Relaxed structures from a DFT study of interstitial F in amorphous In-Ga oxide (In:Ga = 1:5)

They can include metastable forms and reference structures, such as a clean host or a free molecule. Learned potentials proposed many of the starting structures, and made any amorphous part.

A periodic cell (FGa60In12O108, charge -1), relaxed in r2SCAN:
181
Lattice="13.0556 0 0 0 13.0556 0 0 0 13.0556" pbc="T T T"
O 1.49 11.419 0.014
In 7.837 7.741 0.057
O 11.589 5.072 0.24
Ga 11.279 7.03 0.21
O 11.363 9.271 0.24
O 9.252 11.789 0.24
O 9.489 6.478 0.412
Ga 0.339 4.72 0.593
In 1.948 7.713 0.722
O 0.14 2.837 0.815
Ga 4.681 9.132 0.94
O 5.782 3.275 1.019
O 2.082 5.518 0.977
O 4.047 0.578 1.085
Ga 4.071 2.369 1.136
Ga 5.545 5.093 1.224
O 4.061 10.844 1.238
O 9.176 3.703 1.339
O 8.54 9.275 1.285
O 7.092 6.025 1.352
O 6.559 12.458 1.389
O 12.487 11.19 1.702
O 10.188 0.716 1.753
Ga 8.745 5.437 1.791
Ga 1.374 11.052 1.806
O 3.603 8.04 1.954
O 1.029 9.198 2.019
Ga 12.18 9.262 1.998
Ga 4.828 12.316 2.05
O 11.523 7.452 2.072
In 8.493 12.265 2.221
O 0.082 0.661 2.339
O 2.993 3.123 2.378
O 6.085 8.451 2.552
Ga 11.581 12.661 2.579
Ga 0.158 2.54 2.665
O 0.491 4.522 2.743
Ga 2.651 4.929 2.671
O 4.522 5.55 2.67
In 9.438 2.348 2.928
Ga 7.739 9.158 2.955
O 10.219 11.437 3.142
Ga 4.749 7.331 3.191
O 1.982 11.857 3.306
O 11.473 2.796 3.525
O 9.355 5.865 3.467
O 7.561 10.888 3.527
O 8.195 0.827 3.625
Ga 10.559 7.32 3.618
O 7.67 3.714 3.807
O 1.433 6.98 3.818
O 9.291 8.671 3.918
O 11.987 9.248 3.917
O 4.769 11.93 3.86
Ga 0.901 0.197 4.058
O 1.291 2.046 4.166
Ga 0.267 5.687 4.2
O 4.749 2.144 4.303
Ga 10.4 10.12 4.414
Ga 3.028 2.724 4.458
O 2.776 4.616 4.548
O 12.135 12.863 4.473
In 0.988 8.839 4.637
Ga 6.199 11.089 4.727
Ga 6.144 3.148 4.796
O 11.682 6.452 4.816
Ga 8.664 4.846 4.874
Ga 3.207 11.575 4.868
O 4.248 7.232 4.962
O 2.879 9.717 5.046
Ga 11.751 3.371 5.232
O 6.021 9.404 5.274
Ga 7.988 0.588 5.401
O 9.938 3.695 5.601
O 0.116 4.444 5.632
O 2.003 12.838 5.617
O 5.499 4.691 5.655
Ga 3.815 5.601 5.785
Ga 4.385 8.899 5.806
F 0.376 10.65 5.876
O 10.394 10.985 6.037
O 6.889 12.299 5.96
Ga 11.204 12.655 6.032
O 7.331 2.225 6.051
O 9.675 0.691 6.177
O 8.051 5.74 6.303
O 2.659 2.732 6.535
Ga 11.772 7.297 6.518
O 0.387 8.018 6.549
O 10.262 8.376 6.457
O 4.236 11.552 6.532
O 11.734 2.288 6.732
Ga 1.374 4.016 6.941
Ga 9.851 2.388 6.951
Ga 1.136 12.035 7.014
O 2.355 5.537 7.08
Ga 6.379 5.449 7.168
Ga 5.64 12.636 7.332
O 12.566 12.833 7.284
O 5.04 1.314 7.363
O 4.678 6.328 7.539
Ga 10.308 9.964 7.629
O 4.454 9.018 7.658
O 11.084 6.232 7.825
In 9.04 7.028 7.766
Ga 3.312 1.678 7.902
Ga 6.905 2.149 7.87
Ga 12.874 1.55 8.039
O 1.888 10.771 8.097
O 6.173 3.833 8.2
O 7.001 6.819 8.349
Ga 3.737 10.652 8.266
O 7.271 0.408 8.401
O 1.707 0.69 8.42
In 0.781 8.992 8.38
O 8.869 2.619 8.453
O 0.631 3.248 8.473
Ga 3.132 6.235 8.634
O 11.81 9.461 8.614
O 10.061 11.739 8.597
Ga 5.585 7.933 8.678
O 9.089 9.004 8.686
O 5.079 11.818 8.884
O 2.337 7.821 9.051
O 11.598 1.172 9.291
Ga 8.559 12.587 9.362
O 9.251 5.708 9.486
O 3.954 2.269 9.604
Ga 4.977 3.834 9.616
O 0.099 5.833 9.713
Ga 11.172 5.83 9.652
O 3.477 4.871 9.844
O 6.398 9.2 9.801
Ga 11.295 12.406 9.892
Ga 8.18 9.535 10.145
In 10.113 2.403 10.187
Ga 0.211 3.91 10.217
O 4.576 7.336 10.172
O 3.691 10.173 10.216
Ga 1.283 0.375 10.282
O 11.391 4.039 10.26
Ga 5.758 10.876 10.293
O 7.663 11.33 10.323
Ga 11.566 9.051 10.431
O 0.047 12.088 10.368
Ga 7.928 5.173 10.573
O 0.392 8.843 10.609
O 9.666 0.32 10.695
Ga 3.082 8.44 10.735
O 6.364 4.072 10.813
O 0.576 1.95 11.014
O 11.26 7.279 11.002
O 2.881 0.023 11.13
Ga 0.443 6.988 11.122
O 11.002 10.703 11.105
Ga 3.959 1.486 11.316
O 7.249 6.623 11.411
O 8.813 3.837 11.62
O 2.274 6.927 11.605
O 5.737 1.258 11.711
Ga 5.491 6.984 11.696
O 8.889 9 11.713
O 0.917 4.492 11.828
In 2.938 4.89 11.969
O 5.479 11.569 11.954
In 3.37 11.252 12.203
O 10.79 2.262 12.323
In 7.017 2.813 12.415
In 12.61 11.194 12.409
O 3.497 2.871 12.45
Ga 12.62 1.704 12.554
O 3.193 9.093 12.556
O 11.812 0.045 12.65
O 4.71 5.703 12.739
Ga 6.557 12.922 12.666
Ga 9.909 0.449 12.795
O 8.071 1.048 12.819
O 5.864 8.45 12.774
Ga 10.248 3.939 12.864
O 0.08 7.075 12.979
Ga 9.682 10.066 12.99

A periodic cell (FGa60In12O108, charge -1), relaxed in HSE06:
181
Lattice="13.0556 0 0 0 13.0556 0 0 0 13.0556" pbc="T T T"
O 1.515 11.438 0.006
In 7.845 7.738 0.057
O 11.57 5.074 0.241
Ga 11.277 7.044 0.292
O 11.289 9.124 0.31
O 9.294 11.777 0.257
O 9.488 6.497 0.477
Ga 0.329 4.753 0.57
In 1.96 7.703 0.689
O 0.133 2.865 0.819
Ga 4.681 9.126 0.931
O 5.783 3.279 0.99
O 2.082 5.513 0.971
O 4.081 0.58 1.08
Ga 4.08 2.366 1.117
Ga 5.536 5.093 1.207
O 4.093 10.843 1.208
O 7.084 6.013 1.345
O 8.507 9.286 1.273
O 9.184 3.707 1.371
O 6.575 12.463 1.384
O 12.467 11.171 1.638
O 10.184 0.714 1.745
Ga 8.723 5.432 1.817
Ga 1.359 11.032 1.786
O 3.604 8.035 1.936
O 1.026 9.187 1.925
Ga 12.198 9.221 2.002
Ga 4.842 12.307 2.038
O 11.588 7.385 2.156
In 8.502 12.253 2.219
O 0.066 0.663 2.33
O 3.015 3.11 2.37
O 4.512 5.551 2.647
O 6.09 8.439 2.573
Ga 11.581 12.65 2.557
Ga 0.153 2.547 2.661
Ga 2.65 4.901 2.653
O 0.508 4.535 2.751
In 9.453 2.336 2.926
Ga 7.744 9.159 2.949
O 10.225 11.444 3.147
Ga 4.743 7.324 3.179
O 1.959 11.834 3.288
O 11.473 2.804 3.528
O 9.323 5.862 3.494
O 7.557 10.886 3.519
O 8.23 0.818 3.63
Ga 10.541 7.289 3.64
O 7.664 3.704 3.827
O 4.76 11.913 3.845
O 1.413 7.018 3.882
O 9.322 8.683 3.897
O 12.037 9.3 3.91
Ga 0.897 0.189 4.036
O 1.302 2.032 4.136
Ga 0.26 5.705 4.194
O 4.746 2.146 4.325
Ga 10.431 10.126 4.409
Ga 3.028 2.723 4.45
O 2.787 4.614 4.533
O 12.138 12.853 4.459
In 0.968 8.839 4.719
Ga 6.198 11.093 4.718
Ga 6.139 3.147 4.809
O 11.677 6.456 4.844
Ga 8.651 4.829 4.897
Ga 3.2 11.565 4.857
O 4.254 7.233 4.952
O 2.865 9.715 5.061
Ga 11.745 3.383 5.233
O 6.009 9.421 5.283
Ga 7.997 0.589 5.402
O 9.935 3.687 5.611
O 0.118 4.444 5.619
O 1.989 12.817 5.597
O 5.498 4.692 5.662
Ga 3.818 5.604 5.772
Ga 4.382 8.897 5.801
F 0.358 10.65 5.914
O 6.876 12.313 5.944
O 10.416 10.976 6.043
Ga 11.216 12.651 6.019
O 7.326 2.215 6.056
O 9.681 0.682 6.183
O 8.048 5.732 6.321
O 2.647 2.725 6.528
Ga 11.759 7.289 6.543
O 10.26 8.372 6.475
O 4.221 11.561 6.527
O 0.362 8.027 6.606
O 11.737 2.293 6.72
Ga 1.375 4.019 6.925
Ga 9.862 2.377 6.957
Ga 1.138 12.043 7.016
O 2.369 5.526 7.072
Ga 6.374 5.452 7.174
Ga 5.629 12.636 7.317
O 12.573 12.852 7.272
O 5.039 1.31 7.385
O 4.677 6.334 7.537
Ga 10.317 9.954 7.639
O 4.45 9.02 7.65
O 11.059 6.227 7.834
In 9.028 7.029 7.778
Ga 3.311 1.692 7.9
Ga 6.909 2.143 7.871
Ga 12.875 1.564 8.026
O 1.885 10.777 8.1
O 6.176 3.828 8.199
O 6.992 6.834 8.337
Ga 3.734 10.649 8.259
O 7.281 0.407 8.399
O 1.707 0.703 8.418
In 0.779 9.006 8.415
O 8.883 2.606 8.458
O 0.632 3.255 8.459
Ga 3.133 6.237 8.623
O 11.809 9.473 8.648
O 10.072 11.727 8.629
Ga 5.579 7.941 8.678
O 9.073 9.01 8.675
O 5.086 11.803 8.863
O 2.341 7.82 9.046
O 11.592 1.195 9.269
Ga 8.564 12.587 9.363
O 9.238 5.715 9.497
O 3.945 2.285 9.601
Ga 4.982 3.839 9.614
O 0.098 5.828 9.712
Ga 11.163 5.837 9.655
O 3.495 4.888 9.844
O 6.394 9.208 9.797
Ga 11.297 12.447 9.879
Ga 8.175 9.531 10.139
In 10.12 2.414 10.189
Ga 0.204 3.924 10.2
O 11.386 4.043 10.242
O 4.581 7.35 10.179
O 3.683 10.177 10.209
Ga 1.284 0.399 10.275
Ga 5.767 10.886 10.278
O 7.668 11.327 10.312
O 0.031 12.122 10.363
Ga 11.588 9.05 10.461
Ga 7.929 5.173 10.59
O 0.411 8.832 10.618
O 9.685 0.323 10.688
Ga 3.079 8.438 10.727
O 6.374 4.061 10.803
O 0.562 1.961 11.003
O 11.279 7.278 10.973
O 2.874 0.033 11.126
Ga 0.422 6.976 11.128
O 11.047 10.671 11.202
Ga 3.952 1.493 11.306
O 7.245 6.613 11.429
O 8.802 3.844 11.645
O 2.263 6.928 11.604
O 5.725 1.264 11.709
Ga 5.49 6.985 11.699
O 8.877 9.004 11.707
O 0.919 4.482 11.815
O 5.476 11.585 11.93
In 2.93 4.89 11.958
In 3.381 11.245 12.185
O 10.778 2.28 12.317
In 7.011 2.804 12.399
O 3.491 2.873 12.442
In 12.646 11.28 12.403
Ga 12.613 1.749 12.548
O 3.202 9.092 12.541
O 11.818 0.092 12.649
O 4.703 5.694 12.721
Ga 6.54 12.931 12.666
Ga 9.907 0.446 12.795
O 8.066 1.039 12.783
O 5.869 8.432 12.788
Ga 10.232 3.942 12.886
O 0.079 7.022 12.991
Ga 9.698 10.047 12.987
